Relaxed surfaces of Ba2CuZn (P63/mmc)

Miller indices refer to the conventional cell with roughly a = 4.6 Å, c = 16.7 Å. A slab's termination, or an adsorbate's site, needn't be the most stable one. Unless it was free, the lattice is the bulk crystal's, which may come from another functional.

A (0001) slab (4 Ba, 2 Cu and 2 Zn atoms), relaxed in RPBE:
8
Lattice="4.48 0 0 -2.24 3.8798 0 0 0 28.1821" pbc="T T F"
Ba 0 2.587 7.54
Cu 0 0 9.698
Zn 2.24 1.293 9.713
Ba 0 2.587 11.938
Ba 2.24 1.293 16.244
Cu 0 0 18.484
Zn 0 2.587 18.469
Ba 2.24 1.293 20.642

A (0001) slab with N added as an adsorbate (12 Ba, 6 Cu, 1 N and 6 Zn atoms), relaxed in RPBE with the first 15 atoms held:
25
Lattice="0 7.7596 0 -6.72 3.8798 0 0 0 28.1821" pbc="T T F"
Ba -4.48 2.587 6.29
Ba 0 2.587 6.29
Ba -2.24 6.466 6.29
Cu 0 0 8.448
Cu -2.24 3.88 8.448
Cu -4.48 7.76 8.448
Zn -2.24 1.293 8.463
Zn -4.48 5.173 8.463
Zn 0 5.173 8.463
Ba -4.48 2.587 10.688
Ba 0 2.587 10.688
Ba -2.24 6.466 10.688
Ba -2.24 1.293 14.994
Ba -4.48 5.173 14.994
Ba 0 5.173 14.994
Cu -2.292 3.91 17.159
Cu 0 7.7 17.159
Cu -4.428 7.789 17.159
Zn -4.48 2.587 17.26
Zn -2.24 6.466 17.26
Zn 0 2.587 17.378
N 0 2.587 19.448
Ba -2.115 1.365 19.611
Ba 0 5.029 19.611
Ba -4.605 5.245 19.611

A (0001) slab with N added as an adsorbate (12 Ba, 6 Cu, 1 N and 6 Zn atoms), relaxed in RPBE with the first 15 atoms held:
25
Lattice="0 7.7596 0 -6.72 3.8798 0 0 0 28.1821" pbc="T T F"
Ba -4.48 2.587 6.29
Ba 0 2.587 6.29
Ba -2.24 6.466 6.29
Cu 0 0 8.448
Cu -2.24 3.88 8.448
Cu -4.48 7.76 8.448
Zn -2.24 1.293 8.463
Zn -4.48 5.173 8.463
Zn 0 5.173 8.463
Ba -4.48 2.587 10.688
Ba 0 2.587 10.688
Ba -2.24 6.466 10.688
Ba -2.24 1.293 14.994
Ba -4.48 5.173 14.994
Ba 0 5.173 14.994
Zn -4.447 2.567 17.23
Zn 0 2.625 17.23
Zn -2.274 6.447 17.23
Cu -2.24 3.88 17.268
Cu -4.48 7.76 17.268
Cu 0 0 17.43
N 0 0 19.457
Ba -2.111 1.219 19.656
Ba -4.609 5.098 19.656
Ba 0 5.322 19.656

A (0001) slab (4 Ba, 2 Cu and 2 Zn atoms), relaxed in r2SCAN+rVV10:
8
Lattice="4.5012 0 0 -2.2506 3.8982 0 0 0 28.4225" pbc="T T F"
Ba 0 2.599 7.924
Cu 0 0 9.977
Zn 2.251 1.299 9.991
Ba 0 2.599 12.119
Ba 2.251 1.299 16.304
Cu 0 0 18.446
Zn 0 2.599 18.432
Ba 2.251 1.299 20.499
